Relaxed structures: F-43m LiZnN(110) on Pn-3m Cu2O(110)

3 cells of LiZnN(110) on 2 of Cu2O(110), with [1-1-2] along [1-10]; the film is strained by +0.7% and +0.7% in the plane and −0.2% along its normal. The learned potential PET-MAD placed the film on the substrate, for up to three pairs of terminations. DFT then relaxed up to 6 Å on each side of the interface, with the rest of the substrate held and the rest of the film rigid, and the same atoms of each slab alone.

The interface (64 Cu, 39 Li, 39 N, 32 O and 39 Zn atoms), relaxed in r2SCAN+rVV10:
213
Lattice="0 5.996 0 -8.4796 0 0 0 0 60.48" pbc="T T F"
Cu -6.662 3.002 7.796
Cu -2.422 3.002 7.796
O -8.43 3.002 8.449
O -4.191 3.002 8.449
O -6.235 0.005 8.478
O -1.995 0.005 8.478
Cu -5.117 1.411 8.607
Cu -0.877 1.411 8.607
Cu -5.115 4.595 8.611
Cu -0.875 4.595 8.611
Cu -7.337 0.005 9.925
Cu -3.097 0.005 9.925
Cu -7.556 2.997 10.112
Cu -3.316 2.997 10.112
O -8.429 0.005 11.425
O -4.189 0.005 11.425
Cu -5.24 1.518 11.468
Cu -1 1.518 11.468
O -6.327 3.004 11.492
O -2.087 3.004 11.492
Cu -5.236 4.486 11.463
Cu -0.996 4.486 11.463
Cu -7.42 0 12.947
Cu -3.18 0 12.947
Cu -7.42 2.998 12.947
Cu -3.18 2.998 12.947
O -6.36 0 14.446
O -2.12 0 14.446
Cu -5.3 1.499 14.446
Cu -1.06 1.499 14.446
O -4.24 2.998 14.446
O 0 2.998 14.446
Cu -5.3 4.497 14.446
Cu -1.06 4.497 14.446
Cu -7.42 0 15.945
Cu -3.18 0 15.945
Cu -7.42 2.998 15.945
Cu -3.18 2.998 15.945
O -4.24 0 17.444
O 0 0 17.444
Cu -5.3 1.499 17.444
Cu -1.06 1.499 17.444
O -6.36 2.998 17.444
O -2.12 2.998 17.444
Cu -5.3 4.497 17.444
Cu -1.06 4.497 17.444
Cu -7.42 0 18.943
Cu -3.18 0 18.943
Cu -7.42 2.998 18.943
Cu -3.18 2.998 18.943
O -6.36 0 20.442
O -2.12 0 20.442
Cu -5.3 1.499 20.442
Cu -1.06 1.499 20.442
O -4.24 2.998 20.442
O 0 2.998 20.442
Cu -5.3 4.497 20.442
Cu -1.06 4.497 20.442
Cu -7.42 0 21.941
Cu -3.18 0 21.941
Cu -7.42 2.998 21.941
Cu -3.18 2.998 21.941
O -4.24 0 23.44
O 0 0 23.44
Cu -5.3 1.499 23.44
Cu -1.06 1.499 23.44
O -6.36 2.998 23.44
O -2.12 2.998 23.44
Cu -5.3 4.497 23.44
Cu -1.06 4.497 23.44
Cu -7.42 0 24.939
Cu -3.18 0 24.939
Cu -7.42 2.998 24.939
Cu -3.18 2.998 24.939
O -6.168 0.03 26.271
O -0.132 2.971 26.309
Cu -1.152 1.454 26.364
Cu -5.159 1.561 26.413
Cu -5.141 4.498 26.392
Cu -1.144 4.496 26.372
O -2.224 5.971 26.495
O -4.055 3.021 26.579
Cu -7.413 5.966 27.613
Cu -7.591 3.021 27.821
Cu -3.348 0.037 27.965
Cu -3.221 3.023 28.271
O -0.194 5.947 28.917
Cu -5.429 4.543 28.997
Cu -1.324 1.475 29.065
Cu -5.468 1.628 29.258
O -6.542 3.114 29.282
Cu -1.179 4.4 29.277
O -4.465 0.088 29.467
O -2.199 2.944 29.863
Cu -7.724 0.82 30.301
Cu -2.876 0.006 30.5
Li -6.975 3.415 31.084
Li -5.063 5.42 31.33
Li -1.359 1.821 31.644
Zn -3.027 3.794 31.862
N -7.662 1.558 32.007
N -4.985 3.6 31.977
N -1.978 5.562 32.018
Zn -5.664 1.802 32.168
Zn -0.044 5.644 32.2
Zn -2.89 0.634 33.466
N -2.116 2.625 33.509
N -4.956 0.603 33.606
Zn -8.456 2.661 33.565
Zn -5.68 4.57 33.585
Li -7.014 0.59 33.728
Li -4.144 2.675 33.683
N -7.77 4.606 33.685
Li -1.501 4.551 33.665
Li -1.45 1.621 35.245
N -7.778 1.629 35.318
Zn -5.649 1.651 35.348
Li -7.084 3.632 35.335
N -4.938 3.619 35.343
Li -4.24 5.633 35.281
N -2.139 5.62 35.319
Zn -2.833 3.644 35.372
Zn -0.047 5.638 35.353
Li -7.071 0.622 37.029
N -4.951 0.622 37.029
Zn -2.831 0.622 37.029
Li -4.244 2.62 37.029
N -2.124 2.62 37.029
Zn -0.004 2.62 37.029
N -7.777 4.619 37.029
Zn -5.657 4.619 37.029
Li -1.417 4.619 37.029
N -7.777 1.621 38.743
Zn -5.657 1.621 38.743
Li -1.417 1.621 38.743
Li -7.071 3.62 38.743
N -4.951 3.62 38.743
Zn -2.831 3.62 38.743
Li -4.244 5.618 38.743
N -2.124 5.618 38.743
Zn -0.004 5.618 38.743
Li -7.071 0.622 40.458
N -4.951 0.622 40.458
Zn -2.831 0.622 40.458
Li -4.244 2.62 40.458
N -2.124 2.62 40.458
Zn -0.004 2.62 40.458
N -7.777 4.619 40.458
Zn -5.657 4.619 40.458
Li -1.417 4.619 40.458
N -7.777 1.621 42.172
Zn -5.657 1.621 42.172
Li -1.417 1.621 42.172
Li -7.071 3.62 42.172
N -4.951 3.62 42.172
Zn -2.831 3.62 42.172
Li -4.244 5.618 42.172
N -2.124 5.618 42.172
Zn -0.004 5.618 42.172
Li -7.071 0.622 43.886
N -4.951 0.622 43.886
Zn -2.831 0.622 43.886
Li -4.244 2.62 43.886
N -2.124 2.62 43.886
Zn -0.004 2.62 43.886
N -7.777 4.619 43.886
Zn -5.657 4.619 43.886
Li -1.417 4.619 43.886
N -7.777 1.621 45.6
Zn -5.657 1.621 45.6
Li -1.417 1.621 45.6
Li -7.071 3.62 45.6
N -4.951 3.62 45.6
Zn -2.831 3.62 45.6
Li -4.244 5.618 45.6
N -2.124 5.618 45.6
Zn -0.004 5.618 45.6
Li -7.071 0.622 47.315
N -4.951 0.622 47.315
Zn -2.831 0.622 47.315
Li -4.244 2.62 47.315
N -2.124 2.62 47.315
Zn -0.004 2.62 47.315
N -7.777 4.619 47.315
Zn -5.657 4.619 47.315
Li -1.417 4.619 47.315
N -7.777 1.621 49.004
Zn -5.667 1.635 48.997
Li -1.42 1.626 49.033
Li -7.074 3.625 49.033
N -4.95 3.619 49.004
Zn -2.84 3.633 48.997
Li -4.247 5.623 49.033
N -2.124 5.618 49.004
Zn -0.014 5.632 48.997
Li -7.039 0.579 50.651
Li -4.213 2.577 50.651
Li -1.386 4.576 50.651
N -4.944 0.615 50.766
Zn -2.817 0.606 50.78
Zn -8.47 2.604 50.78
N -2.118 2.614 50.766
N -7.771 4.613 50.766
Zn -5.644 4.603 50.78
Zn -5.789 1.809 52.221
Zn -2.963 3.808 52.221
Zn -0.136 5.806 52.221
N -7.76 1.597 52.368
N -4.934 3.596 52.368
N -2.107 5.595 52.368
Li -1.419 1.633 52.712
Li -7.072 3.632 52.712
Li -4.245 5.63 52.712

The strained slab of F-43m LiZnN(110) alone (39 Li, 39 N and 39 Zn atoms), relaxed in r2SCAN+rVV10:
117
Lattice="0 5.996 0 -8.4796 0 0 0 0 34.56" pbc="T T F"
Li -1.411 1.63 6.742
Li -7.063 3.627 6.736
Li -4.235 5.626 6.735
N -7.758 1.598 7.09
N -4.931 3.596 7.088
N -2.105 5.596 7.088
Zn -5.787 1.806 7.239
Zn -2.96 3.806 7.24
Zn -0.133 5.805 7.237
N -4.943 0.62 8.693
Zn -2.82 0.612 8.673
Zn -8.472 2.61 8.674
N -2.117 2.617 8.692
N -7.771 4.616 8.693
Zn -5.646 4.609 8.673
Li -7.042 0.587 8.808
Li -4.216 2.585 8.808
Li -1.387 4.586 8.807
Li -1.421 1.633 10.417
Li -7.074 3.632 10.418
Li -4.247 5.63 10.419
N -7.774 1.624 10.452
Zn -5.666 1.639 10.463
N -4.948 3.623 10.452
Zn -2.84 3.638 10.462
N -2.121 5.621 10.452
Zn -0.013 5.637 10.462
Li -7.068 0.624 12.141
N -4.948 0.624 12.141
Zn -2.828 0.624 12.141
Li -4.241 2.623 12.141
N -2.122 2.623 12.141
Zn -0.002 2.623 12.141
N -7.774 4.622 12.141
Zn -5.655 4.622 12.141
Li -1.415 4.622 12.141
N -7.774 1.624 13.856
Zn -5.655 1.624 13.856
Li -1.415 1.624 13.856
Li -7.068 3.622 13.856
N -4.948 3.622 13.856
Zn -2.828 3.622 13.856
Li -4.241 5.621 13.856
N -2.122 5.621 13.856
Zn -0.002 5.621 13.856
Li -7.068 0.624 15.57
N -4.948 0.624 15.57
Zn -2.828 0.624 15.57
Li -4.241 2.623 15.57
N -2.122 2.623 15.57
Zn -0.002 2.623 15.57
N -7.774 4.622 15.57
Zn -5.655 4.622 15.57
Li -1.415 4.622 15.57
N -7.774 1.624 17.284
Zn -5.655 1.624 17.284
Li -1.415 1.624 17.284
Li -7.068 3.622 17.284
N -4.948 3.622 17.284
Zn -2.828 3.622 17.284
Li -4.241 5.621 17.284
N -2.122 5.621 17.284
Zn -0.002 5.621 17.284
Li -7.068 0.624 18.999
N -4.948 0.624 18.999
Zn -2.828 0.624 18.999
Li -4.241 2.623 18.999
N -2.122 2.623 18.999
Zn -0.002 2.623 18.999
N -7.774 4.622 18.999
Zn -5.655 4.622 18.999
Li -1.415 4.622 18.999
N -7.774 1.624 20.713
Zn -5.655 1.624 20.713
Li -1.415 1.624 20.713
Li -7.068 3.622 20.713
N -4.948 3.622 20.713
Zn -2.828 3.622 20.713
Li -4.241 5.621 20.713
N -2.122 5.621 20.713
Zn -0.002 5.621 20.713
Li -7.068 0.624 22.427
N -4.948 0.624 22.427
Zn -2.828 0.624 22.427
Li -4.241 2.623 22.427
N -2.122 2.623 22.427
Zn -0.002 2.623 22.427
N -7.774 4.622 22.427
Zn -5.655 4.622 22.427
Li -1.415 4.622 22.427
N -7.774 1.623 24.116
Zn -5.664 1.637 24.109
Li -1.418 1.628 24.145
Li -7.071 3.627 24.145
N -4.948 3.622 24.116
Zn -2.838 3.636 24.109
Li -4.244 5.626 24.145
N -2.121 5.62 24.116
Zn -0.011 5.634 24.109
Li -7.037 0.581 25.764
Li -4.21 2.58 25.764
Li -1.383 4.578 25.764
N -4.941 0.618 25.879
Zn -2.814 0.608 25.893
Zn -8.467 2.607 25.893
N -2.115 2.616 25.879
N -7.768 4.615 25.879
Zn -5.641 4.606 25.893
Zn -5.787 1.812 27.333
Zn -2.96 3.81 27.333
Zn -0.134 5.809 27.333
N -7.758 1.6 27.48
N -4.931 3.599 27.48
N -2.105 5.597 27.48
Li -1.416 1.636 27.825
Li -7.069 3.634 27.825
Li -4.243 5.633 27.825
